Relaxed crystal structures

La2CoVO6 (P21/c), relaxed in r2SCAN:
{"group": "P2_1/n", "cell": {"a": 5.51, "b": 5.561, "c": 7.846, "beta": 90.3}, "sites": [["La", "4e", 0.9942, 0.0369, 0.2499], ["Co", "2c", 0, 0.5, 0], ["V", "2b", 0.5, 0, 0], ["O", "4e", 0.0743, 0.483, 0.2558], ["O", "4e", 0.7054, 0.2827, 0.0412], ["O", "4e", 0.2299, 0.2011, 0.9641]]}

PuV2O7 (Pa-3), relaxed in r2SCAN:
{"group": "Pa-3", "cell": {"a": 9.216}, "sites": [["Pu", "4a", 0, 0, 0], ["V", "8c", 0.3894, 0.3894, 0.3894], ["O", "4b", 0.5, 0.5, 0.5], ["O", "24d", 0.0634, 0.7141, 0.4127]]}

CoV(BO3)2 (R-3), relaxed in r2SCAN:
{"group": "R-3", "cell": {"a": 4.611, "c": 14.397}, "sites": [["Co", "3a", 0, 0, 0], ["V", "3b", 0, 0, 0.5], ["B", "6c", 0, 0, 0.2465], ["O", "18f", 0.2894, 0.9822, 0.2467]]}

TaVSiO7 (P213), relaxed in r2SCAN:
{"group": "P2_13", "cell": {"a": 8.549}, "sites": [["Ta", "4a", 0.0124, 0.0124, 0.0124], ["V", "4a", 0.3855, 0.3855, 0.3855], ["Si", "4a", 0.6133, 0.6133, 0.6133], ["O", "4a", 0.5032, 0.5032, 0.5032], ["O", "12b", 0.0599, 0.7072, 0.4073], ["O", "12b", 0.936, 0.3038, 0.59]]}

TiTaVO7 (P213), relaxed in r2SCAN:
{"group": "P2_13", "cell": {"a": 8.769}, "sites": [["Ta", "4a", -0.0042, -0.0042, -0.0042], ["V", "4a", 0.3859, 0.3859, 0.3859], ["Ti", "4a", 0.621, 0.621, 0.621], ["O", "4a", 0.5002, 0.5002, 0.5002], ["O", "12b", 0.0776, 0.6821, 0.4168], ["O", "12b", 0.9507, 0.2958, 0.609]]}

PaVSiO7 (P213), relaxed in r2SCAN:
{"group": "P2_13", "cell": {"a": 9.029}, "sites": [["Pa", "4a", 0.0111, 0.0111, 0.0111], ["V", "4a", 0.3923, 0.3923, 0.3923], ["Si", "4a", 0.6082, 0.6082, 0.6082], ["O", "4a", 0.5031, 0.5031, 0.5031], ["O", "12b", 0.0567, 0.7219, 0.4143], ["O", "12b", 0.9351, 0.2882, 0.5797]]}

Pa4HfV4Si3O28 (R3), relaxed in r2SCAN:
{"group": "R3", "cell": {"a": 12.849, "c": 15.738}, "sites": [["Pa", "3a", 0, 0, 0.0111], ["Pa", "9b", 0.8175, 0.158, 0.6705], ["Hf", "3a", 0, 0, 0.6167], ["V", "3a", 0, 0, 0.3847], ["V", "9b", 0.3576, 0.9309, 0.5377], ["Si", "9b", 0.6455, 0.0755, 0.4675], ["O", "3a", 0, 0, 0.4934], ["O", "9b", 0.5025, 0, 0.495], ["O", "9b", 0.6807, 0.9935, 0.4093], ["O", "9b", 0.8886, 0.6117, 0.5546], ["O", "9b", 0.5276, 0.3334, 0.4164], ["O", "9b", 0.8835, 0.0415, 0.6544], ["O", "9b", 0.3339, 0.0231, 0.6015], ["O", "9b", 0.1111, 0.369, 0.4562], ["O", "9b", 0.4737, 0.6669, 0.5927], ["O", "9b", 0.1046, 0.967, 0.3506]]}

Hf2TaV3O14 (R-3), relaxed in r2SCAN+U:
{"group": "R-3", "cell": {"a": 12.641, "c": 15.466}, "sites": [["Hf", "3a", 0, 0, 0], ["Hf", "9e", 0.5, 0, 0], ["Ta", "6c", 0, 0, 0.6213], ["V", "18f", 0.6529, 0.076, 0.4619], ["O", "3b", 0, 0, 0.5], ["O", "9d", 0.5, 0, 0.5], ["O", "18f", 0.6827, 0.9875, 0.3956], ["O", "18f", 0.8879, 0.6339, 0.5482], ["O", "18f", 0.5263, 0.3219, 0.4099], ["O", "18f", 0.8908, 0.043, 0.659]]}

ThPa3V5Si3O28 (P1), relaxed in r2SCAN:
{"group": "P1", "cell": {"a": 9.123, "b": 9.055, "c": 9.112, "alpha": 90.33, "beta": 90.42, "gamma": 89.94}, "sites": [["Th", "1a", 0.4865, 0.0041, 0.5154], ["Pa", "1a", 0.0093, 0.01, 0.0133], ["Pa", "1a", 0.9983, 0.5072, 0.4862], ["Pa", "1a", 0.5095, 0.488, 0.9977], ["V", "1a", 0.3895, 0.4066, 0.389], ["V", "1a", 0.6111, 0.6151, 0.6147], ["V", "1a", 0.1076, 0.6041, 0.8915], ["V", "1a", 0.6092, 0.8912, 0.1056], ["V", "1a", 0.9019, 0.1095, 0.6095], ["Si", "1a", 0.1079, 0.8898, 0.3913], ["Si", "1a", 0.3869, 0.1094, 0.9022], ["Si", "1a", 0.8926, 0.3925, 0.1079], ["O", "1a", 0.4783, 0.5446, 0.4929], ["O", "1a", 0.0023, 0.9917, 0.4974], ["O", "1a", 0.4943, 0.0019, 1.0009], ["O", "1a", 0.9961, 0.4937, 0], ["O", "1a", 0.0643, 0.7171, 0.4165], ["O", "1a", 0.4039, 0.0729, 0.7313], ["O", "1a", 0.7214, 0.4189, 0.0661], ["O", "1a", 0.44, 0.2781, 0.9367], ["O", "1a", 0.9233, 0.4452, 0.276], ["O", "1a", 0.2755, 0.919, 0.4355], ["O", "1a", 0.9389, 0.2217, 0.0853], ["O", "1a", 0.073, 0.937, 0.2231], ["O", "1a", 0.221, 0.0849, 0.96], ["O", "1a", 0.576, 0.7934, 0.6362], ["O", "1a", 0.5994, 0.5273, 0.7779], ["O", "1a", 0.7804, 0.5919, 0.5426], ["O", "1a", 0.9441, 0.2914, 0.5758], ["O", "1a", 0.5875, 0.9263, 0.2838], ["O", "1a", 0.2883, 0.5734, 0.9271], ["O", "1a", 0.5657, 0.709, 0.0692], ["O", "1a", 0.0738, 0.5659, 0.711], ["O", "1a", 0.7245, 0.0867, 0.5746], ["O", "1a", 0.068, 0.7832, 0.9241], ["O", "1a", 0.9358, 0.0685, 0.7887], ["O", "1a", 0.7861, 0.9222, 0.057], ["O", "1a", 0.4645, 0.2422, 0.4186], ["O", "1a", 0.405, 0.4511, 0.2099], ["O", "1a", 0.2108, 0.4039, 0.437]]}

YPa3V4WSi3O28 (P1), relaxed in r2SCAN+U:
{"group": "P1", "cell": {"a": 9.079, "b": 8.991, "c": 9.098, "alpha": 89.67, "beta": 90.35, "gamma": 90.1}, "sites": [["Y", "1a", 0.4798, 0.0196, 0.5174], ["Pa", "1a", 0.0092, 0.0091, 0.0135], ["Pa", "1a", 0.0045, 0.5031, 0.486], ["Pa", "1a", 0.5068, 0.4902, 0.0111], ["V", "1a", 0.3823, 0.3968, 0.3898], ["W", "1a", 0.6068, 0.6256, 0.614], ["V", "1a", 0.1092, 0.6034, 0.8893], ["V", "1a", 0.6063, 0.8947, 0.1124], ["V", "1a", 0.8985, 0.105, 0.6061], ["Si", "1a", 0.1178, 0.8905, 0.3925], ["Si", "1a", 0.3882, 0.1134, 0.8985], ["Si", "1a", 0.8938, 0.3917, 0.1101], ["O", "1a", 0.4651, 0.544, 0.4995], ["O", "1a", 0.0067, 0.9908, 0.4964], ["O", "1a", 0.4939, 0.0012, -0.0023], ["O", "1a", 0.997, 0.4918, -0.0014], ["O", "1a", 0.0766, 0.7127, 0.4195], ["O", "1a", 0.4085, 0.0932, 0.7274], ["O", "1a", 0.7206, 0.4205, 0.0759], ["O", "1a", 0.441, 0.2822, 0.9479], ["O", "1a", 0.9308, 0.447, 0.2759], ["O", "1a", 0.2836, 0.9227, 0.4358], ["O", "1a", 0.9379, 0.2203, 0.0887], ["O", "1a", 0.0773, 0.9327, 0.2222], ["O", "1a", 0.2204, 0.0868, 0.9558], ["O", "1a", 0.5619, 0.8105, 0.6406], ["O", "1a", 0.6137, 0.5339, 0.7863], ["O", "1a", 0.7804, 0.613, 0.5282], ["O", "1a", 0.9275, 0.2964, 0.5722], ["O", "1a", 0.5834, 0.9333, 0.2865], ["O", "1a", 0.2927, 0.5754, 0.9198], ["O", "1a", 0.5607, 0.7062, 0.0817], ["O", "1a", 0.0714, 0.5637, 0.7095], ["O", "1a", 0.7254, 0.0727, 0.5691], ["O", "1a", 0.0678, 0.7818, 0.9201], ["O", "1a", 0.9314, 0.066, 0.788], ["O", "1a", 0.7862, 0.9211, 0.0634], ["O", "1a", 0.4802, 0.2449, 0.405], ["O", "1a", 0.3801, 0.458, 0.2147], ["O", "1a", 0.2099, 0.3727, 0.4516]]}

ThPa3NbV4Si3O28 (P1), relaxed in r2SCAN+U:
{"group": "P1", "cell": {"a": 9.188, "b": 9.109, "c": 9.124, "alpha": 90.12, "beta": 91.07, "gamma": 89.95}, "sites": [["Th", "1a", 0.486, 0.0011, 0.5241], ["Pa", "1a", 0.0124, 0.0111, 0.0128], ["Pa", "1a", 0.9992, 0.5088, 0.4848], ["Pa", "1a", 0.5079, 0.4779, 0.9935], ["V", "1a", 0.3916, 0.4054, 0.3891], ["V", "1a", 0.6127, 0.6127, 0.6118], ["V", "1a", 0.1072, 0.6032, 0.8927], ["Nb", "1a", 0.6116, 0.8854, 0.1162], ["V", "1a", 0.9037, 0.1111, 0.6076], ["Si", "1a", 0.1079, 0.8912, 0.3928], ["Si", "1a", 0.3817, 0.1071, 0.9037], ["Si", "1a", 0.8923, 0.3913, 0.106], ["O", "1a", 0.4856, 0.5493, 0.479], ["O", "1a", 0.0013, 0.9933, 0.4952], ["O", "1a", 0.4848, 0.0094, 1.0153], ["O", "1a", 0.9925, 0.4946, -0.0016], ["O", "1a", 0.0609, 0.72, 0.4176], ["O", "1a", 0.3973, 0.0521, 0.7392], ["O", "1a", 0.7214, 0.4135, 0.0609], ["O", "1a", 0.44, 0.2748, 0.9196], ["O", "1a", 0.9217, 0.4467, 0.2738], ["O", "1a", 0.2751, 0.9184, 0.4383], ["O", "1a", 0.9394, 0.2215, 0.0853], ["O", "1a", 0.0762, 0.9384, 0.2234], ["O", "1a", 0.2181, 0.0943, 0.9634], ["O", "1a", 0.5812, 0.7898, 0.6386], ["O", "1a", 0.5916, 0.5228, 0.7724], ["O", "1a", 0.7834, 0.5877, 0.5479], ["O", "1a", 0.948, 0.2916, 0.5712], ["O", "1a", 0.5991, 0.9193, 0.3103], ["O", "1a", 0.2856, 0.5659, 0.9319], ["O", "1a", 0.5593, 0.6932, 0.075], ["O", "1a", 0.0744, 0.5666, 0.7112], ["O", "1a", 0.726, 0.0895, 0.5782], ["O", "1a", 0.0742, 0.7825, 0.9259], ["O", "1a", 0.9418, 0.0702, 0.7866], ["O", "1a", 0.7972, 0.9176, 0.0532], ["O", "1a", 0.4572, 0.2434, 0.4412], ["O", "1a", 0.4126, 0.4244, 0.2061], ["O", "1a", 0.2133, 0.4172, 0.4318]]}

ThPa3NbV4Si3O28 (P1), relaxed in r2SCAN:
{"group": "P1", "cell": {"a": 9.187, "b": 9.109, "c": 9.123, "alpha": 90.11, "beta": 91.07, "gamma": 89.95}, "sites": [["Th", "1a", 0.4861, 0.0009, 0.5243], ["Pa", "1a", 0.0124, 0.011, 0.0128], ["Pa", "1a", 0.9992, 0.5088, 0.4848], ["Pa", "1a", 0.5079, 0.4779, 0.9935], ["V", "1a", 0.3917, 0.4052, 0.389], ["V", "1a", 0.6127, 0.6124, 0.6117], ["V", "1a", 0.1072, 0.6031, 0.8926], ["Nb", "1a", 0.6117, 0.8853, 0.1165], ["V", "1a", 0.9037, 0.1112, 0.6076], ["Si", "1a", 0.1079, 0.8913, 0.3929], ["Si", "1a", 0.3818, 0.1071, 0.9041], ["Si", "1a", 0.8923, 0.3912, 0.1059], ["O", "1a", 0.4857, 0.5489, 0.4789], ["O", "1a", 0.0012, 0.9934, 0.4951], ["O", "1a", 0.4849, 0.0099, 0.0163], ["O", "1a", 0.9926, 0.4944, 0.9983], ["O", "1a", 0.0609, 0.7201, 0.4177], ["O", "1a", 0.3979, 0.0517, 0.7397], ["O", "1a", 0.7214, 0.4136, 0.0609], ["O", "1a", 0.4399, 0.2749, 0.9197], ["O", "1a", 0.9218, 0.4467, 0.2738], ["O", "1a", 0.2751, 0.9185, 0.4386], ["O", "1a", 0.9394, 0.2214, 0.0853], ["O", "1a", 0.0763, 0.9384, 0.2235], ["O", "1a", 0.2181, 0.0941, 0.9633], ["O", "1a", 0.581, 0.7893, 0.6388], ["O", "1a", 0.5918, 0.5223, 0.7722], ["O", "1a", 0.7834, 0.5878, 0.5479], ["O", "1a", 0.9481, 0.2916, 0.5712], ["O", "1a", 0.5991, 0.9183, 0.3107], ["O", "1a", 0.2855, 0.5658, 0.9318], ["O", "1a", 0.5592, 0.6932, 0.0745], ["O", "1a", 0.0744, 0.5666, 0.7112], ["O", "1a", 0.726, 0.0896, 0.5782], ["O", "1a", 0.0741, 0.7823, 0.9259], ["O", "1a", 0.9418, 0.0702, 0.7865], ["O", "1a", 0.7972, 0.9177, 0.0534], ["O", "1a", 0.4569, 0.2431, 0.4411], ["O", "1a", 0.4127, 0.4242, 0.2061], ["O", "1a", 0.2134, 0.4172, 0.4317]]}
